Relaxed structures from a DFT study of In on Te's site in free-standing monolayer 2H-MoTe2

They can include metastable forms and reference structures, such as a clean host or a free molecule. Learned potentials proposed many of the starting structures, and made any amorphous part.

A slab (InMo36Te71, charge +2, net moment 1 μB), relaxed in r2SCAN+rVV10:
108
Lattice="21.2375 0 0 -10.6187 18.3922 0 0 0 20" pbc="T T F"
Te 0 2.044 7.901
Te 3.521 2.075 8.018
Te 17.716 2.075 8.016
Te -1.787 5.08 8.016
Te 1.788 5.077 8.018
Te -8.883 17.37 8.015
Te 8.884 17.371 8.015
Te 7.075 2.056 8.068
Te 10.619 2.051 8.085
Te 14.162 2.056 8.068
Te 5.312 5.111 8.079
Te 8.851 5.113 8.077
Te 12.386 5.114 8.076
Te 15.926 5.111 8.078
Te -3.548 8.166 8.068
Te 0 8.151 8.081
Te 3.548 8.166 8.068
Te 7.084 8.174 8.077
Te 10.619 8.174 8.082
Te 14.154 8.175 8.076
Te -5.315 11.236 8.085
Te -1.773 11.232 8.071
Te 1.774 11.232 8.071
Te 5.316 11.236 8.085
Te 8.852 11.235 8.076
Te 12.386 11.235 8.076
Te -7.09 14.302 8.067
Te -3.548 14.306 8.071
Te 0 14.305 8.082
Te 3.548 14.306 8.071
Te 7.091 14.302 8.067
Te 10.619 14.302 8.077
Te -5.33 17.383 8.081
Te -1.775 17.378 8.071
Te 1.775 17.378 8.071
Te 5.33 17.383 8.081
Mo 0.001 0.106 9.771
Mo 3.45 0.052 9.825
Mo 17.788 0.052 9.824
Mo -1.676 3.014 9.772
Mo 1.675 3.011 9.775
Mo 0 6.028 9.826
Mo 7.07 0.021 9.865
Mo 10.619 0 9.871
Mo 14.168 0.021 9.865
Mo 5.276 3.056 9.861
Mo 8.835 3.075 9.876
Mo 12.402 3.075 9.876
Mo 15.962 3.055 9.86
Mo -3.514 6.108 9.86
Mo 3.514 6.107 9.861
Mo 7.083 6.133 9.876
Mo 10.619 6.13 9.879
Mo 14.154 6.134 9.875
Mo -1.783 9.178 9.866
Mo 1.783 9.178 9.866
Mo 5.311 9.18 9.876
Mo 8.848 9.197 9.879
Mo 12.39 9.197 9.879
Mo 15.927 9.18 9.876
Mo 0 12.246 9.868
Mo -3.539 12.262 9.871
Mo 3.539 12.262 9.871
Mo 7.094 12.268 9.876
Mo 10.619 12.256 9.875
Mo 14.144 12.269 9.876
Mo -5.332 15.325 9.865
Mo -1.783 15.335 9.868
Mo 1.784 15.335 9.868
Mo 5.333 15.325 9.864
Mo -8.856 15.361 9.859
Mo 8.857 15.361 9.859
Te 3.454 2.049 11.634
Te 17.783 2.048 11.633
Te -1.732 5.034 11.633
Te 1.732 5.033 11.634
Te 0 8.113 11.626
Te -8.895 17.441 11.632
Te -5.362 17.401 11.626
Te 5.362 17.401 11.625
Te 8.895 17.441 11.632
Te 7.057 2.049 11.668
Te 10.619 2.046 11.664
Te 14.181 2.05 11.668
Te 5.303 5.105 11.658
Te 8.848 5.11 11.679
Te 12.39 5.11 11.679
Te 15.935 5.105 11.656
Te -3.533 8.152 11.668
Te 3.533 8.152 11.669
Te 7.08 8.173 11.679
Te 10.619 8.175 11.676
Te 14.158 8.173 11.679
Te -5.311 11.239 11.664
Te -1.769 11.226 11.665
Te 1.77 11.227 11.665
Te 5.312 11.239 11.664
Te 8.851 11.24 11.679
Te 12.387 11.24 11.678
Te -7.095 14.322 11.668
Te -3.551 14.312 11.665
Te 0.001 14.306 11.654
Te 3.552 14.312 11.664
Te 7.096 14.322 11.667
Te 10.619 14.313 11.656
Te -1.781 17.377 11.665
Te 1.782 17.377 11.664
In -0.004 2.04 12.099

A slab (InMo36Te71, charge +2, net moment 1 μB), relaxed in r2SCAN+rVV10:
108
Lattice="21.2375 0 0 -10.6187 18.3922 0 0 0 20" pbc="T T F"
Te -8.829 17.333 8.146
Te -0.003 2.026 8.223
Te 3.519 2.072 8.223
Te 7.073 2.056 8.24
Te 14.166 2.058 8.239
Te 17.714 2.072 8.212
Te -1.787 5.118 8.159
Te 1.787 5.103 8.178
Te 8.848 5.111 8.245
Te 12.388 5.111 8.242
Te -3.547 8.176 8.222
Te 3.549 8.168 8.23
Te 7.084 8.169 8.234
Te 10.618 8.169 8.243
Te 14.153 8.171 8.229
Te -5.308 11.234 8.24
Te -1.768 11.241 8.222
Te 1.775 11.239 8.225
Te 5.313 11.233 8.247
Te 8.849 11.227 8.227
Te 12.389 11.228 8.224
Te -7.071 14.287 8.216
Te -3.538 14.308 8.225
Te 0.005 14.311 8.247
Te 3.547 14.308 8.229
Te 7.081 14.291 8.223
Te 10.62 14.295 8.246
Te 8.839 17.337 8.154
Te -1.771 17.382 8.236
Te 1.777 17.382 8.236
Te 10.62 2.053 8.258
Te 5.305 5.11 8.257
Te 15.933 5.111 8.256
Te 0.001 8.154 8.261
Te -5.323 17.383 8.258
Te 5.333 17.387 8.266
Mo 10.631 18.289 9.938
Mo 3.459 0.028 10.013
Mo 7.081 0.021 10.037
Mo 14.159 0.025 10.038
Mo 17.791 0.04 10.019
Mo -1.732 3.147 9.979
Mo 1.713 3.124 9.994
Mo 5.291 3.059 10.044
Mo 8.833 3.075 10.047
Mo 12.406 3.076 10.046
Mo 15.951 3.056 10.04
Mo -0.006 6.014 10.006
Mo -3.495 6.132 10.029
Mo 3.5 6.122 10.039
Mo 7.083 6.14 10.044
Mo 10.619 6.127 10.043
Mo 14.152 6.142 10.039
Mo -1.796 9.199 10.024
Mo 1.796 9.196 10.028
Mo 5.315 9.175 10.036
Mo 8.845 9.195 10.036
Mo 12.394 9.196 10.033
Mo 15.925 9.178 10.03
Mo 0.003 12.245 10.026
Mo 10.62 12.236 10.026
Mo -3.528 12.267 10.026
Mo 3.534 12.267 10.03
Mo 7.097 12.262 10.033
Mo 14.146 12.261 10.027
Mo -8.822 15.342 10.012
Mo -5.32 15.308 10.024
Mo -1.782 15.338 10.03
Mo 1.79 15.339 10.032
Mo 5.328 15.31 10.029
Mo 8.833 15.35 10.019
Mo 0.003 18.389 10.039
In -0.039 1.896 11.825
Te 7.067 2.046 11.847
Te 10.62 2.047 11.83
Te 3.481 2.05 11.815
Te 14.173 2.051 11.847
Te 17.759 2.059 11.823
Te 5.304 5.116 11.829
Te 8.848 5.113 11.845
Te 12.391 5.115 11.844
Te 15.936 5.121 11.818
Te -0.002 8.136 11.779
Te -3.54 8.178 11.832
Te 3.539 8.174 11.837
Te 7.083 8.177 11.844
Te 10.621 8.176 11.831
Te 14.157 8.179 11.839
Te -5.308 11.239 11.813
Te -1.768 11.238 11.828
Te 1.771 11.237 11.83
Te 5.312 11.238 11.818
Te 8.853 11.235 11.836
Te 12.39 11.235 11.833
Te -7.08 14.299 11.827
Te -3.543 14.308 11.828
Te 0.003 14.306 11.812
Te 3.549 14.309 11.833
Te 7.089 14.303 11.832
Te 10.625 14.298 11.792
Te -8.851 17.36 11.833
Te -5.34 17.383 11.794
Te -1.775 17.374 11.835
Te 1.78 17.375 11.837
Te 5.347 17.389 11.794
Te 8.865 17.373 11.843
Te -1.75 5.115 11.854
Te 1.742 5.105 11.854

A slab (InMo36Te71, net moment 3 μB), relaxed in r2SCAN+rVV10:
108
Lattice="21.2375 0 0 -10.6187 18.3922 0 0 0 20" pbc="T T F"
Te 0.002 2.045 8.055
Te 3.554 2.046 8.066
Te 7.085 2.046 8.121
Te 10.621 2.045 8.136
Te 14.156 2.046 8.121
Te 17.687 2.048 8.068
Te -1.777 5.122 8.067
Te 1.781 5.122 8.066
Te 5.312 5.109 8.127
Te 8.852 5.11 8.131
Te 12.389 5.11 8.132
Te 15.93 5.11 8.127
Te -3.544 8.179 8.12
Te 0.001 8.176 8.124
Te 3.545 8.178 8.121
Te 7.082 8.174 8.132
Te 10.619 8.174 8.139
Te 14.157 8.175 8.131
Te -5.312 11.24 8.135
Te -1.771 11.244 8.125
Te 1.771 11.243 8.125
Te 5.311 11.238 8.136
Te 8.849 11.237 8.133
Te 12.387 11.237 8.132
Te -7.08 14.299 8.121
Te -3.54 14.305 8.125
Te 0 14.307 8.132
Te 3.539 14.305 8.126
Te 7.079 14.299 8.123
Te 10.617 14.303 8.128
Te -8.845 17.356 8.067
Te -5.312 17.371 8.125
Te -1.768 17.371 8.125
Te 1.77 17.371 8.126
Te 5.313 17.372 8.125
Te 8.845 17.357 8.068
Mo 0 0.006 9.826
Mo -1.762 3.066 9.827
Mo 1.767 3.066 9.825
Mo 3.507 0.018 9.889
Mo 7.08 0.006 9.915
Mo 14.16 0.006 9.916
Mo 17.731 0.02 9.89
Mo 5.296 3.052 9.904
Mo 8.844 3.067 9.925
Mo 12.397 3.067 9.926
Mo 15.945 3.055 9.905
Mo -3.52 6.126 9.904
Mo 0.002 6.098 9.889
Mo 3.524 6.125 9.904
Mo 7.083 6.131 9.924
Mo 10.62 6.127 9.93
Mo 14.159 6.132 9.924
Mo -1.775 9.197 9.915
Mo 1.777 9.196 9.915
Mo 5.309 9.189 9.926
Mo 8.847 9.197 9.931
Mo 12.391 9.197 9.93
Mo 15.929 9.19 9.925
Mo -3.537 12.265 9.924
Mo 0 12.259 9.922
Mo 3.537 12.264 9.925
Mo 7.084 12.264 9.927
Mo 10.618 12.259 9.925
Mo 14.152 12.265 9.926
Mo -8.847 15.345 9.906
Mo -5.315 15.323 9.916
Mo -1.775 15.331 9.922
Mo 1.775 15.33 9.923
Mo 5.314 15.324 9.917
Mo 8.845 15.346 9.906
Mo 0.001 18.388 9.924
Te 3.485 2.044 11.686
Te 7.063 2.044 11.712
Te 10.62 2.043 11.715
Te 14.178 2.045 11.712
Te 17.755 2.046 11.686
Te -1.74 5.065 11.686
Te 1.745 5.064 11.686
Te 5.296 5.1 11.698
Te 8.847 5.107 11.723
Te 12.395 5.107 11.723
Te 15.945 5.102 11.699
Te -3.531 8.161 11.711
Te 0 8.151 11.689
Te 3.532 8.159 11.712
Te 7.076 8.17 11.724
Te 10.62 8.173 11.723
Te 14.163 8.171 11.723
Te -5.309 11.24 11.716
Te -1.77 11.236 11.716
Te 1.769 11.235 11.717
Te 5.308 11.239 11.717
Te 8.849 11.243 11.725
Te 12.387 11.243 11.724
Te -7.089 14.319 11.712
Te -3.546 14.31 11.717
Te 0 14.307 11.713
Te 3.545 14.31 11.717
Te 7.088 14.319 11.713
Te 10.618 14.321 11.7
Te -8.877 17.417 11.687
Te -5.333 17.384 11.688
Te -1.776 17.374 11.716
Te 1.777 17.374 11.717
Te 5.335 17.385 11.69
Te 8.877 17.419 11.687
In 0.005 2.043 11.945

A slab (InMo36Te71, net moment 1 μB), relaxed in r2SCAN+rVV10:
108
Lattice="21.2375 0 0 -10.6187 18.3922 0 0 0 20" pbc="T T F"
Te 3.549 2.048 8.197
Te 7.082 2.046 8.223
Te 10.619 2.046 8.245
Te 14.156 2.046 8.222
Te 17.688 2.047 8.194
Te 8.849 5.105 8.23
Te 12.391 5.105 8.23
Te -1.777 5.163 8.152
Te 1.781 5.163 8.152
Te -3.545 8.191 8.211
Te 0.002 8.188 8.237
Te 3.548 8.191 8.211
Te 7.081 8.169 8.222
Te 10.62 8.165 8.238
Te 14.159 8.169 8.222
Te -5.307 11.239 8.232
Te 5.308 11.238 8.232
Te 8.849 11.228 8.219
Te 12.391 11.228 8.219
Te -1.77 11.254 8.213
Te 1.771 11.254 8.212
Te -7.067 14.285 8.212
Te -3.538 14.311 8.218
Te 0 14.315 8.233
Te 3.538 14.311 8.217
Te 7.068 14.284 8.211
Te 10.62 14.296 8.244
Te -8.822 17.323 8.169
Te 8.822 17.321 8.167
Te -1.772 17.377 8.226
Te 1.772 17.376 8.225
Te 5.3 5.105 8.255
Te 15.941 5.104 8.254
Te -5.325 17.38 8.257
Te 5.325 17.379 8.255
Te 0 2.026 8.37
Mo 3.476 0.01 10.023
Mo 7.092 0.017 10.026
Mo 14.147 0.016 10.025
Mo 17.762 0.008 10.02
Mo 5.306 3.031 10.025
Mo 15.932 3.03 10.023
Mo 8.837 3.068 10.031
Mo 12.403 3.068 10.03
Mo 1.859 3.203 9.977
Mo 19.378 3.201 9.974
Mo 0.003 6.1 10.001
Mo 7.089 6.138 10.025
Mo 10.62 6.116 10.027
Mo 14.152 6.137 10.024
Mo -3.496 6.161 10.014
Mo 3.499 6.161 10.015
Mo -1.79 9.219 10.011
Mo 1.793 9.219 10.011
Mo 5.313 9.187 10.019
Mo 8.841 9.194 10.022
Mo 12.4 9.194 10.022
Mo 15.928 9.187 10.019
Mo 10.62 12.233 10.017
Mo -3.528 12.273 10.017
Mo 0.001 12.259 10.015
Mo 3.53 12.273 10.017
Mo 7.087 12.257 10.018
Mo 14.152 12.258 10.019
Mo -8.809 15.324 10.013
Mo -5.312 15.303 10.019
Mo -1.78 15.336 10.021
Mo 1.781 15.336 10.021
Mo 5.313 15.302 10.018
Mo 8.809 15.323 10.012
Mo 10.616 18.178 9.986
Mo 0 18.382 10.027
In 0.003 1.951 11.605
Te 7.074 2.043 11.834
Te 10.62 2.042 11.814
Te 14.165 2.043 11.833
Te 3.504 2.053 11.822
Te 17.734 2.051 11.819
Te -1.747 5.142 11.84
Te 1.751 5.145 11.842
Te 5.292 5.11 11.79
Te 8.846 5.109 11.827
Te 12.395 5.108 11.826
Te 15.949 5.109 11.789
Te -3.536 8.189 11.819
Te 0.002 8.181 11.775
Te 3.54 8.19 11.819
Te 7.078 8.174 11.823
Te 10.62 8.171 11.81
Te 14.163 8.173 11.822
Te -5.305 11.24 11.804
Te -1.768 11.249 11.816
Te 1.77 11.249 11.816
Te 5.307 11.24 11.804
Te 8.849 11.233 11.819
Te 12.39 11.233 11.819
Te -7.072 14.29 11.824
Te -3.539 14.308 11.82
Te 0.001 14.309 11.804
Te 3.54 14.308 11.82
Te 7.072 14.289 11.822
Te 10.619 14.297 11.781
Te -8.845 17.334 11.848
Te 8.843 17.332 11.848
Te -5.327 17.375 11.788
Te -1.772 17.371 11.824
Te 1.774 17.371 11.824
Te 5.328 17.375 11.786

A slab (InMo36Te71, charge +1, net moment 2 μB), relaxed in r2SCAN+rVV10:
108
Lattice="21.2375 0 0 -10.6187 18.3922 0 0 0 20" pbc="T T F"
Te -0.016 2.036 7.975
Te -1.788 5.12 8.019
Te -8.851 17.349 8.023
Te 10.617 2.048 8.113
Te 3.513 2.065 8.063
Te 7.07 2.05 8.097
Te 14.161 2.052 8.1
Te 17.701 2.058 8.053
Te 1.775 5.074 8.065
Te 5.303 5.104 8.105
Te 8.847 5.11 8.104
Te 12.386 5.111 8.104
Te 15.926 5.114 8.103
Te -3.547 8.183 8.092
Te 0 8.166 8.105
Te 3.543 8.164 8.098
Te 7.08 8.172 8.106
Te 10.618 8.175 8.111
Te 14.155 8.178 8.102
Te -5.311 11.24 8.114
Te -1.769 11.242 8.101
Te 1.775 11.238 8.103
Te 5.315 11.238 8.116
Te 8.851 11.239 8.108
Te 12.389 11.237 8.105
Te -7.078 14.296 8.096
Te -3.539 14.305 8.101
Te 0.004 14.307 8.114
Te 3.549 14.308 8.107
Te 7.091 14.306 8.105
Te 10.623 14.302 8.108
Te -5.319 17.375 8.106
Te -1.77 17.374 8.102
Te 1.776 17.376 8.105
Te 5.325 17.379 8.11
Te 8.867 17.369 8.059
Mo 0.062 0.04 9.799
Mo 1.671 3.002 9.821
Mo -1.716 3.098 9.795
Mo 3.471 0.027 9.857
Mo 7.075 0.013 9.893
Mo 10.619 -0.002 9.902
Mo 14.168 0.014 9.898
Mo 17.75 0.032 9.872
Mo 5.276 3.054 9.89
Mo 8.833 3.071 9.901
Mo 12.398 3.072 9.902
Mo 15.952 3.064 9.884
Mo -3.512 6.127 9.877
Mo -0.012 6.061 9.856
Mo 3.516 6.108 9.89
Mo 7.076 6.128 9.901
Mo 10.617 6.127 9.903
Mo 14.154 6.138 9.899
Mo -1.78 9.191 9.892
Mo 1.779 9.186 9.894
Mo 5.307 9.18 9.903
Mo 8.846 9.197 9.905
Mo 12.392 9.198 9.904
Mo 15.926 9.187 9.902
Mo -3.535 12.265 9.902
Mo 0.002 12.251 9.901
Mo 3.54 12.263 9.904
Mo 7.091 12.267 9.907
Mo 10.624 12.256 9.903
Mo 14.15 12.265 9.904
Mo -5.32 15.32 9.893
Mo -1.778 15.333 9.901
Mo 1.783 15.334 9.903
Mo 5.326 15.329 9.9
Mo -8.839 15.355 9.883
Mo 8.862 15.35 9.89
Te 3.455 2.036 11.66
Te 7.056 2.046 11.693
Te 10.616 2.047 11.69
Te 14.181 2.053 11.693
Te 17.777 2.064 11.657
Te 1.722 5.037 11.657
Te -1.745 5.075 11.674
Te 5.295 5.1 11.687
Te 8.844 5.108 11.7
Te 12.391 5.111 11.7
Te 15.941 5.113 11.674
Te 0 8.132 11.657
Te -3.534 8.161 11.69
Te 3.53 8.152 11.694
Te 7.077 8.169 11.701
Te 10.618 8.173 11.697
Te 14.159 8.174 11.702
Te -5.309 11.239 11.693
Te -1.768 11.231 11.696
Te 1.771 11.229 11.695
Te 5.312 11.236 11.693
Te 8.853 11.24 11.704
Te 12.39 11.239 11.705
Te -7.086 14.316 11.693
Te -3.546 14.311 11.696
Te 0.002 14.306 11.689
Te 3.552 14.311 11.698
Te 7.098 14.322 11.697
Te 10.63 14.315 11.681
Te -8.864 17.412 11.679
Te -5.347 17.393 11.657
Te -1.778 17.377 11.695
Te 1.781 17.379 11.697
Te 5.346 17.393 11.672
Te 8.907 17.436 11.657
In -0.093 1.999 12.025

A slab (InMo36Te71, charge +1), relaxed in r2SCAN+rVV10:
108
Lattice="21.2375 0 0 -10.6187 18.3922 0 0 0 20" pbc="T T F"
Te 0 2.043 7.587
Te 3.518 2.076 7.777
Te 7.076 2.055 7.845
Te 14.161 2.055 7.845
Te 17.719 2.076 7.779
Te -1.788 5.072 7.779
Te 1.788 5.073 7.778
Te 5.316 5.112 7.841
Te 15.921 5.112 7.842
Te -3.548 8.164 7.845
Te 0 8.162 7.828
Te 3.549 8.165 7.844
Te -1.774 11.233 7.85
Te 1.774 11.234 7.85
Te -7.092 14.301 7.846
Te 3.546 14.303 7.85
Te 7.092 14.301 7.846
Te 10.618 14.297 7.842
Te -8.89 17.371 7.78
Te -5.32 17.375 7.829
Te -1.773 17.376 7.85
Te 1.772 17.376 7.85
Te 5.319 17.375 7.829
Te 8.889 17.372 7.78
Te 10.618 2.05 7.863
Te 8.852 5.113 7.868
Te 12.386 5.113 7.869
Te 7.085 8.174 7.868
Te 10.619 8.173 7.875
Te 14.153 8.173 7.868
Te -5.317 11.235 7.864
Te 5.316 11.235 7.863
Te 8.852 11.234 7.868
Te 12.386 11.234 7.869
Te -3.547 14.303 7.85
Te -0.001 14.304 7.853
Mo 0 0.165 9.504
Mo -1.627 2.982 9.503
Mo 1.628 2.983 9.501
Mo 3.475 0.037 9.57
Mo 7.059 0.012 9.633
Mo 10.618 0.002 9.649
Mo 14.178 0.012 9.633
Mo 17.761 0.036 9.57
Mo 5.271 3.066 9.621
Mo 15.965 3.066 9.622
Mo 0 6.056 9.569
Mo 3.522 6.097 9.621
Mo 17.716 6.096 9.622
Mo -1.771 9.171 9.633
Mo 1.771 9.171 9.633
Mo -3.543 12.259 9.649
Mo 0 12.251 9.643
Mo 3.543 12.259 9.649
Mo -5.331 15.337 9.634
Mo -1.778 15.33 9.644
Mo 1.777 15.33 9.643
Mo 5.33 15.337 9.634
Mo 8.869 15.358 9.623
Mo 12.368 15.357 9.623
Mo 8.837 3.067 9.657
Mo 12.4 3.067 9.657
Mo 7.073 6.126 9.659
Mo 10.618 6.13 9.67
Mo 14.165 6.126 9.659
Mo 5.306 9.184 9.657
Mo 8.85 9.195 9.67
Mo 12.388 9.195 9.671
Mo 15.931 9.184 9.657
Mo 7.087 12.269 9.657
Mo 10.619 12.268 9.66
Mo 14.15 12.269 9.658
Te 3.408 2.048 11.361
Te 7.038 2.046 11.432
Te 10.618 2.042 11.447
Te 14.198 2.045 11.433
Te 17.829 2.048 11.361
Te -1.707 4.991 11.361
Te 1.709 4.992 11.36
Te 5.285 5.094 11.434
Te 15.953 5.094 11.435
Te -3.521 8.137 11.433
Te 0 8.103 11.397
Te 3.522 8.137 11.432
Te -5.309 11.239 11.448
Te -1.768 11.219 11.434
Te 1.768 11.219 11.433
Te 5.309 11.239 11.447
Te -7.102 14.338 11.433
Te -3.556 14.315 11.434
Te 0 14.304 11.434
Te 3.555 14.315 11.434
Te 7.101 14.338 11.433
Te 10.619 14.332 11.436
Te -5.371 17.405 11.397
Te -1.788 17.378 11.434
Te 1.787 17.377 11.434
Te 5.37 17.405 11.397
Te -8.919 17.481 11.361
Te 8.919 17.481 11.361
Te 8.841 5.103 11.46
Te 12.396 5.103 11.46
Te 7.071 8.169 11.459
Te 10.619 8.173 11.469
Te 14.166 8.169 11.46
Te 8.849 11.248 11.46
Te 12.388 11.248 11.46
In 0.004 2.045 12.413

A slab (InMo36Te71, charge +1, net moment 2 μB), relaxed in r2SCAN+rVV10:
108
Lattice="21.2375 0 0 -10.6187 18.3922 0 0 0 20" pbc="T T F"
Te 7.089 2.049 8.218
Te 10.619 2.047 8.237
Te 14.149 2.049 8.217
Te 17.67 2.049 8.165
Te 3.567 2.051 8.17
Te -1.788 5.134 8.166
Te 1.79 5.13 8.17
Te 5.31 5.109 8.247
Te 8.852 5.112 8.224
Te 12.386 5.112 8.223
Te 15.929 5.109 8.248
Te -3.548 8.183 8.216
Te 3.549 8.181 8.218
Te 7.084 8.175 8.224
Te 10.619 8.175 8.236
Te 14.154 8.176 8.223
Te -5.311 11.239 8.236
Te -1.77 11.24 8.219
Te 1.771 11.239 8.219
Te 5.312 11.239 8.237
Te 8.85 11.236 8.223
Te 12.387 11.236 8.223
Te -7.077 14.294 8.216
Te -3.541 14.306 8.219
Te 0 14.306 8.234
Te 3.541 14.305 8.219
Te 7.078 14.294 8.217
Te 10.619 14.306 8.247
Te -8.838 17.343 8.166
Te 8.839 17.343 8.165
Te -1.77 17.373 8.22
Te 1.771 17.372 8.22
Te 0 2.044 8.306
Te 0.001 8.158 8.251
Te -5.324 17.38 8.251
Te 5.325 17.38 8.252
Mo 3.474 0.039 10.01
Mo 7.092 0.018 10.019
Mo 14.146 0.018 10.019
Mo 17.767 0.04 10.01
Mo 5.306 3.036 10.02
Mo 15.933 3.034 10.018
Mo 1.865 3.122 9.973
Mo 8.84 3.075 10.025
Mo 12.398 3.075 10.025
Mo 19.368 3.125 9.967
Mo -3.511 6.145 10.018
Mo 0.001 6.056 10.01
Mo 3.513 6.143 10.019
Mo 7.094 6.139 10.025
Mo 10.619 6.124 10.026
Mo 14.144 6.14 10.024
Mo -1.791 9.199 10.019
Mo 1.791 9.199 10.019
Mo 5.313 9.184 10.025
Mo 8.843 9.2 10.026
Mo 12.395 9.2 10.025
Mo 15.925 9.185 10.024
Mo 0 12.249 10.02
Mo 10.619 12.245 10.024
Mo -3.531 12.267 10.021
Mo 3.532 12.267 10.021
Mo 7.092 12.265 10.024
Mo 14.146 12.265 10.024
Mo -8.823 15.345 10.018
Mo -5.318 15.308 10.019
Mo -1.781 15.334 10.02
Mo 1.782 15.334 10.02
Mo 5.319 15.307 10.019
Mo 8.824 15.347 10.018
Mo 10.619 18.277 9.967
Mo 0 18.383 10.021
In -0.007 2.04 11.696
Te 3.536 2.043 11.834
Te 7.083 2.045 11.825
Te 10.619 2.044 11.81
Te 14.156 2.046 11.825
Te 17.703 2.044 11.835
Te -1.768 5.109 11.832
Te 1.768 5.108 11.834
Te 5.31 5.109 11.796
Te 8.851 5.111 11.827
Te 12.388 5.111 11.826
Te 15.93 5.109 11.793
Te -3.542 8.178 11.825
Te 0 8.151 11.782
Te 3.542 8.177 11.825
Te 7.082 8.175 11.827
Te 10.62 8.175 11.815
Te 14.156 8.175 11.826
Te -5.309 11.24 11.809
Te -1.769 11.238 11.82
Te 1.769 11.238 11.82
Te 5.31 11.24 11.81
Te 8.85 11.238 11.826
Te 12.388 11.238 11.826
Te -7.078 14.302 11.825
Te -3.541 14.307 11.82
Te 0 14.306 11.804
Te 3.542 14.307 11.821
Te 7.079 14.302 11.825
Te 10.619 14.307 11.793
Te -8.849 17.373 11.832
Te -5.33 17.383 11.782
Te -1.772 17.372 11.821
Te 1.773 17.372 11.821
Te 5.332 17.384 11.781
Te 8.85 17.375 11.834

A slab (InMo36Te71, charge +1), relaxed in HSE06:
108
Lattice="21.0747 0 0 -10.5374 18.2512 0 0 0 20" pbc="T T F"
Te -0.001 2.028 7.558
Te 3.489 2.061 7.732
Te 17.585 2.061 7.733
Te -1.774 5.032 7.733
Te 1.773 5.033 7.733
Te -8.823 17.24 7.732
Te 8.821 17.24 7.733
Te 7.019 2.04 7.789
Te 10.537 2.035 7.804
Te 14.055 2.04 7.789
Te 5.273 5.073 7.786
Te 8.782 5.073 7.806
Te 12.291 5.073 7.805
Te 15.8 5.073 7.786
Te -3.521 8.1 7.789
Te 0 8.099 7.775
Te 3.52 8.1 7.79
Te 7.029 8.111 7.806
Te 10.537 8.111 7.81
Te 14.045 8.111 7.805
Te -5.276 11.149 7.803
Te -1.761 11.147 7.792
Te 1.76 11.147 7.792
Te 5.275 11.149 7.804
Te 8.783 11.15 7.806
Te 12.29 11.15 7.805
Te -7.039 14.194 7.789
Te -3.52 14.194 7.792
Te -0.001 14.195 7.795
Te 3.519 14.195 7.792
Te 7.038 14.194 7.79
Te 10.537 14.189 7.786
Te -5.28 17.243 7.774
Te -1.76 17.243 7.792
Te 1.759 17.243 7.792
Te 5.279 17.243 7.775
Mo 3.452 0.034 9.515
Mo 17.622 0.034 9.516
Mo -0.001 0.154 9.455
Mo -1.623 2.964 9.456
Mo 1.622 2.965 9.455
Mo 0 6.014 9.516
Mo 7.005 0.012 9.57
Mo 10.537 0.003 9.583
Mo 14.068 0.012 9.57
Mo 5.232 3.046 9.563
Mo 8.77 3.045 9.589
Mo 12.304 3.045 9.589
Mo 15.841 3.046 9.563
Mo 17.575 6.05 9.563
Mo 3.498 6.05 9.563
Mo 7.018 6.08 9.591
Mo 10.537 6.084 9.598
Mo 14.055 6.08 9.591
Mo -1.758 9.103 9.57
Mo 1.757 9.103 9.57
Mo 5.266 9.114 9.59
Mo 8.781 9.125 9.598
Mo 12.292 9.125 9.598
Mo 15.808 9.114 9.589
Mo -3.516 12.165 9.582
Mo -0.001 12.158 9.578
Mo 3.515 12.166 9.583
Mo 7.033 12.175 9.59
Mo 10.537 12.174 9.591
Mo 14.041 12.175 9.589
Mo -5.289 15.219 9.57
Mo -1.765 15.214 9.578
Mo 1.764 15.213 9.578
Mo 5.288 15.219 9.57
Mo 8.802 15.238 9.563
Mo 12.271 15.238 9.563
Te 3.39 2.03 11.3
Te 17.683 2.031 11.301
Te -1.699 4.962 11.301
Te 1.697 4.962 11.301
Te -0.001 8.049 11.33
Te -8.845 17.341 11.3
Te -5.323 17.268 11.33
Te 5.322 17.268 11.33
Te 8.844 17.341 11.301
Te 6.988 2.031 11.362
Te 10.537 2.028 11.372
Te 14.085 2.031 11.362
Te 5.25 5.059 11.367
Te 8.775 5.066 11.383
Te 12.299 5.066 11.383
Te 15.823 5.059 11.367
Te -3.498 8.079 11.362
Te 3.497 8.079 11.362
Te 7.019 8.108 11.383
Te 10.537 8.111 11.389
Te 14.055 8.108 11.383
Te -1.756 11.136 11.362
Te 1.754 11.136 11.362
Te -5.27 11.153 11.372
Te 5.268 11.153 11.372
Te 8.781 11.16 11.383
Te 12.293 11.16 11.383
Te -7.046 14.224 11.362
Te -3.527 14.204 11.362
Te -0.001 14.195 11.361
Te 3.526 14.205 11.362
Te 7.045 14.224 11.362
Te 10.537 14.216 11.367
Te -1.772 17.244 11.362
Te 1.771 17.244 11.362
In -0.005 2.028 12.442
